Relaxed surfaces of NbAl2Rh3 (P-3m1)

Miller indices refer to the conventional cell with roughly a = 4.3 Å, c = 5.3 Å. A slab's termination, or an adsorbate's site, needn't be the most stable one. Unless it was free, the lattice is the bulk crystal's, which may come from another functional.

A (0001) slab (8 Al, 4 Nb and 12 Rh atoms), relaxed in r2SCAN:
24
Lattice="4.3224 0 0 0 7.4866 0 0 0 25.4479" pbc="T T F"
Rh 0 7.475 7.773
Al 2.161 1.205 8.289
Al 0 5.02 8.36
Rh 0 2.567 9.303
Rh 2.161 6.147 9.326
Nb 2.161 3.725 9.914
Nb 0 0.013 10.066
Rh 2.161 1.238 11.026
Rh 0 4.997 11.042
Al 0 2.506 11.866
Al 2.161 6.231 11.874
Rh 2.161 3.738 12.656
Rh 0 0.006 12.792
Al 2.161 1.237 13.582
Al 0 4.999 13.574
Rh 0 2.505 14.422
Rh 2.161 6.232 14.406
Nb 2.161 3.731 15.382
Nb 0 0.019 15.534
Rh 2.161 1.177 16.145
Rh 0 5.083 16.122
Al 2.161 6.21 17.088
Al 0 2.538 17.159
Rh 2.161 3.755 17.675

A (0001) slab with H added as an adsorbate (16 Al, 1 H, 8 Nb and 24 Rh atoms), relaxed in r2SCAN with the first 34 atoms held:
49
Lattice="4.3224 7.4866 0 -4.3224 7.4866 0 0 0 25.4479" pbc="T T F"
Rh 0 7.475 6.523
Rh 0 14.961 6.523
Al -2.161 8.692 7.039
Al 2.161 8.692 7.039
Al 0 5.02 7.11
Al 0 12.506 7.11
Rh 0 2.567 8.053
Rh -2.161 6.147 8.076
Rh 2.161 6.147 8.076
Rh 0 10.053 8.053
Nb -2.161 11.211 8.664
Nb 2.161 11.211 8.664
Nb 0 0.013 8.816
Nb 0 7.499 8.816
Rh 0 4.997 9.792
Rh -2.161 8.725 9.776
Rh 2.161 8.725 9.776
Rh 0 12.484 9.792
Al 0 2.506 10.616
Al -2.161 6.231 10.624
Al 2.161 6.231 10.624
Al 0 9.993 10.616
Rh -2.161 11.224 11.406
Rh 2.161 11.224 11.406
Rh 0 0.006 11.542
Rh 0 7.492 11.542
Al 0 4.999 12.324
Al -2.161 8.724 12.332
Al 2.161 8.724 12.332
Al 0 12.486 12.324
Rh 0 2.505 13.172
Rh -2.161 6.232 13.156
Rh 2.161 6.232 13.156
Rh 0 9.992 13.172
Nb -2.159 11.205 14.098
Nb 2.16 11.219 14.115
Nb -0.004 0.009 14.263
Nb 0.006 7.5 14.272
Rh 0.026 5.067 14.86
Rh 2.167 8.659 14.893
Rh -0.024 12.553 14.866
Rh -2.163 8.628 14.976
Al -2.158 6.177 15.826
Al 2.162 6.194 15.818
Al -0.051 2.564 15.871
Al 0.059 10.035 15.877
Rh -2.154 3.76 16.423
Rh -2.14 11.12 16.429
H -2.503 9.409 16.629

A (0001) slab with H added as an adsorbate (16 Al, 1 H, 8 Nb and 24 Rh atoms), relaxed in r2SCAN with the first 34 atoms held:
49
Lattice="4.3224 7.4866 0 -4.3224 7.4866 0 0 0 25.4479" pbc="T T F"
Rh 0 7.475 6.523
Rh 0 14.961 6.523
Al -2.161 8.692 7.039
Al 2.161 8.692 7.039
Al 0 5.02 7.11
Al 0 12.506 7.11
Rh 0 2.567 8.053
Rh -2.161 6.147 8.076
Rh 2.161 6.147 8.076
Rh 0 10.053 8.053
Nb -2.161 11.211 8.664
Nb 2.161 11.211 8.664
Nb 0 0.013 8.816
Nb 0 7.499 8.816
Rh 0 4.997 9.792
Rh -2.161 8.725 9.776
Rh 2.161 8.725 9.776
Rh 0 12.484 9.792
Al 0 2.506 10.616
Al -2.161 6.231 10.624
Al 2.161 6.231 10.624
Al 0 9.993 10.616
Rh -2.161 11.224 11.406
Rh 2.161 11.224 11.406
Rh 0 0.006 11.542
Rh 0 7.492 11.542
Al 0 4.999 12.324
Al -2.161 8.724 12.332
Al 2.161 8.724 12.332
Al 0 12.486 12.324
Rh 0 2.505 13.172
Rh -2.161 6.232 13.156
Rh 2.161 6.232 13.156
Rh 0 9.992 13.172
Nb -2.161 11.225 14.12
Nb 2.161 11.201 14.131
Nb 0.01 0.016 14.282
Nb -0.01 7.502 14.281
Rh 0.005 5.051 14.843
Rh -0.005 12.537 14.843
Rh 2.161 8.642 14.897
Rh -2.161 8.702 14.918
Al -2.161 6.197 15.828
Al 2.161 6.201 15.819
Al -0.014 2.515 15.899
Al 0.014 10.001 15.899
Rh 2.161 11.217 16.433
Rh -2.162 11.182 16.493
H 2.156 5.178 17.306

A (0001) slab with S added as an adsorbate (16 Al, 8 Nb, 24 Rh and 1 S atoms), relaxed in r2SCAN with the first 34 atoms held:
49
Lattice="4.3224 7.4866 0 -4.3224 7.4866 0 0 0 25.4479" pbc="T T F"
Rh 0 7.475 6.523
Rh 0 14.961 6.523
Al -2.161 8.692 7.039
Al 2.161 8.692 7.039
Al 0 5.02 7.11
Al 0 12.506 7.11
Rh 0 2.567 8.053
Rh -2.161 6.147 8.076
Rh 2.161 6.147 8.076
Rh 0 10.053 8.053
Nb -2.161 11.211 8.664
Nb 2.161 11.211 8.664
Nb 0 0.013 8.816
Nb 0 7.499 8.816
Rh 0 4.997 9.792
Rh -2.161 8.725 9.776
Rh 2.161 8.725 9.776
Rh 0 12.484 9.792
Al 0 2.506 10.616
Al -2.161 6.231 10.624
Al 2.161 6.231 10.624
Al 0 9.993 10.616
Rh -2.161 11.224 11.406
Rh 2.161 11.224 11.406
Rh 0 0.006 11.542
Rh 0 7.492 11.542
Al 0 4.999 12.324
Al -2.161 8.724 12.332
Al 2.161 8.724 12.332
Al 0 12.486 12.324
Rh 0 2.505 13.172
Rh -2.161 6.232 13.156
Rh 2.161 6.232 13.156
Rh 0 9.992 13.172
Nb 0 0.001 14.217
Nb -2.144 3.752 14.151
Nb 2.144 3.752 14.15
Nb 0 7.517 14.281
Rh 0 5.128 14.915
Rh -2.159 8.717 14.856
Rh 2.159 8.717 14.856
Rh 0 12.545 14.903
Al -2.214 6.335 15.837
Al 2.214 6.335 15.837
Al 0 2.298 15.884
Al 0 10.081 15.888
Rh -2.122 3.993 16.488
Rh 2.122 3.992 16.488
S 0 3.686 17.634

A (0001) slab with S added as an adsorbate (16 Al, 8 Nb, 24 Rh and 1 S atoms), relaxed in r2SCAN with the first 34 atoms held:
49
Lattice="4.3224 7.4866 0 -4.3224 7.4866 0 0 0 25.4479" pbc="T T F"
Rh 0 7.475 6.523
Rh 0 14.961 6.523
Al -2.161 8.692 7.039
Al 2.161 8.692 7.039
Al 0 5.02 7.11
Al 0 12.506 7.11
Rh 0 2.567 8.053
Rh -2.161 6.147 8.076
Rh 2.161 6.147 8.076
Rh 0 10.053 8.053
Nb -2.161 11.211 8.664
Nb 2.161 11.211 8.664
Nb 0 0.013 8.816
Nb 0 7.499 8.816
Rh 0 4.997 9.792
Rh -2.161 8.725 9.776
Rh 2.161 8.725 9.776
Rh 0 12.484 9.792
Al 0 2.506 10.616
Al -2.161 6.231 10.624
Al 2.161 6.231 10.624
Al 0 9.993 10.616
Rh -2.161 11.224 11.406
Rh 2.161 11.224 11.406
Rh 0 0.006 11.542
Rh 0 7.492 11.542
Al 0 4.999 12.324
Al -2.161 8.724 12.332
Al 2.161 8.724 12.332
Al 0 12.486 12.324
Rh 0 2.505 13.172
Rh -2.161 6.232 13.156
Rh 2.161 6.232 13.156
Rh 0 9.992 13.172
Nb -2.158 11.213 14.119
Nb 2.156 11.238 14.114
Nb -4.299 7.506 14.253
Nb 0.004 7.508 14.405
Rh -0.01 5.072 14.83
Rh -2.16 8.648 14.872
Rh 2.329 8.769 14.909
Rh -0.006 12.581 14.896
Al -2.188 6.223 15.843
Al 0.046 2.568 15.881
Al 2.172 6.137 15.875
Al -0.011 10.097 15.941
Rh -2.139 3.824 16.426
Rh -2.156 11.223 16.43
S 1.005 7.992 16.739

A (0001) slab with H added as an adsorbate (16 Al, 1 H, 8 Nb and 24 Rh atoms, net moment 1 μB), relaxed in HSE06+D4 with the first 34 atoms held:
49
Lattice="4.3224 7.4866 0 -4.3224 7.4866 0 0 0 25.4479" pbc="T T F"
Rh 0 7.475 6.523
Rh 0 14.961 6.523
Al -2.161 8.692 7.039
Al 2.161 8.692 7.039
Al 0 5.02 7.11
Al 0 12.506 7.11
Rh 0 2.567 8.053
Rh -2.161 6.147 8.076
Rh 2.161 6.147 8.076
Rh 0 10.053 8.053
Nb -2.161 11.211 8.664
Nb 2.161 11.211 8.664
Nb 0 0.013 8.816
Nb 0 7.499 8.816
Rh 0 4.997 9.792
Rh -2.161 8.725 9.776
Rh 2.161 8.725 9.776
Rh 0 12.484 9.792
Al 0 2.506 10.616
Al -2.161 6.231 10.624
Al 2.161 6.231 10.624
Al 0 9.993 10.616
Rh -2.161 11.224 11.406
Rh 2.161 11.224 11.406
Rh 0 0.006 11.542
Rh 0 7.492 11.542
Al 0 4.999 12.324
Al -2.161 8.724 12.332
Al 2.161 8.724 12.332
Al 0 12.486 12.324
Rh 0 2.505 13.172
Rh -2.161 6.232 13.156
Rh 2.161 6.232 13.156
Rh 0 9.992 13.172
Nb -2.16 11.207 14.069
Nb 2.16 11.218 14.086
Nb 0.007 7.5 14.241
Nb 4.315 7.496 14.234
Rh 0.025 5.07 14.795
Rh 2.166 8.658 14.833
Rh -0.024 12.555 14.8
Rh -2.163 8.624 14.901
Al -0.053 2.576 15.808
Al -2.158 6.174 15.762
Al 2.161 6.19 15.757
Al 0.058 10.049 15.813
Rh -2.156 3.76 16.359
Rh -2.144 11.112 16.368
H -2.439 9.401 16.54

A (0001) slab (16 Al, 8 Nb and 24 Rh atoms), relaxed in HSE06+D4 with the first 34 atoms held:
48
Lattice="4.3224 7.4866 0 -4.3224 7.4866 0 0 0 25.4479" pbc="T T F"
Rh 0 7.475 6.523
Rh 0 14.961 6.523
Al -2.161 8.692 7.039
Al 2.161 8.692 7.039
Al 0 5.02 7.11
Al 0 12.506 7.11
Rh 0 2.567 8.053
Rh -2.161 6.147 8.076
Rh 2.161 6.147 8.076
Rh 0 10.053 8.053
Nb -2.161 11.211 8.664
Nb 2.161 11.211 8.664
Nb 0 0.013 8.816
Nb 0 7.499 8.816
Rh 0 4.997 9.792
Rh -2.161 8.725 9.776
Rh 2.161 8.725 9.776
Rh 0 12.484 9.792
Al 0 2.506 10.616
Al -2.161 6.231 10.624
Al 2.161 6.231 10.624
Al 0 9.993 10.616
Rh -2.161 11.224 11.406
Rh 2.161 11.224 11.406
Rh 0 0.006 11.542
Rh 0 7.492 11.542
Al 0 4.999 12.324
Al -2.161 8.724 12.332
Al 2.161 8.724 12.332
Al 0 12.486 12.324
Rh 0 2.505 13.172
Rh -2.161 6.232 13.156
Rh 2.161 6.232 13.156
Rh 0 9.992 13.172
Nb -2.161 11.215 14.112
Nb 2.161 11.215 14.112
Nb 0 0.02 14.267
Nb 0 7.506 14.267
Rh 0 5.086 14.802
Rh -2.161 8.659 14.83
Rh 2.161 8.659 14.83
Rh 0 12.573 14.802
Al 0 2.546 15.849
Al -2.161 6.199 15.78
Al 2.161 6.199 15.78
Al 0 10.033 15.849
Rh -2.161 3.749 16.367
Rh 2.161 3.749 16.367

A (0001) slab with S added as an adsorbate (16 Al, 8 Nb, 24 Rh and 1 S atoms), relaxed in HSE06+D4 with the first 34 atoms held:
49
Lattice="4.3224 7.4866 0 -4.3224 7.4866 0 0 0 25.4479" pbc="T T F"
Rh 0 7.475 6.523
Rh 0 14.961 6.523
Al -2.161 8.692 7.039
Al 2.161 8.692 7.039
Al 0 5.02 7.11
Al 0 12.506 7.11
Rh 0 2.567 8.053
Rh -2.161 6.147 8.076
Rh 2.161 6.147 8.076
Rh 0 10.053 8.053
Nb -2.161 11.211 8.664
Nb 2.161 11.211 8.664
Nb 0 0.013 8.816
Nb 0 7.499 8.816
Rh 0 4.997 9.792
Rh -2.161 8.725 9.776
Rh 2.161 8.725 9.776
Rh 0 12.484 9.792
Al 0 2.506 10.616
Al -2.161 6.231 10.624
Al 2.161 6.231 10.624
Al 0 9.993 10.616
Rh -2.161 11.224 11.406
Rh 2.161 11.224 11.406
Rh 0 0.006 11.542
Rh 0 7.492 11.542
Al 0 4.999 12.324
Al -2.161 8.724 12.332
Al 2.161 8.724 12.332
Al 0 12.486 12.324
Rh 0 2.505 13.172
Rh -2.161 6.232 13.156
Rh 2.161 6.232 13.156
Rh 0 9.992 13.172
Nb -2.164 3.751 14.089
Nb -2.162 11.214 14.094
Nb -4.299 7.512 14.23
Nb -0.002 7.503 14.368
Rh -0.013 5.079 14.768
Rh -2.157 8.647 14.811
Rh -0.009 12.589 14.824
Rh 2.328 8.763 14.85
Al 0.041 2.577 15.821
Al 2.166 6.128 15.817
Al -2.186 6.215 15.787
Al -0.018 10.117 15.87
Rh -2.145 3.822 16.361
Rh -2.164 11.22 16.371
S 0.994 7.992 16.65
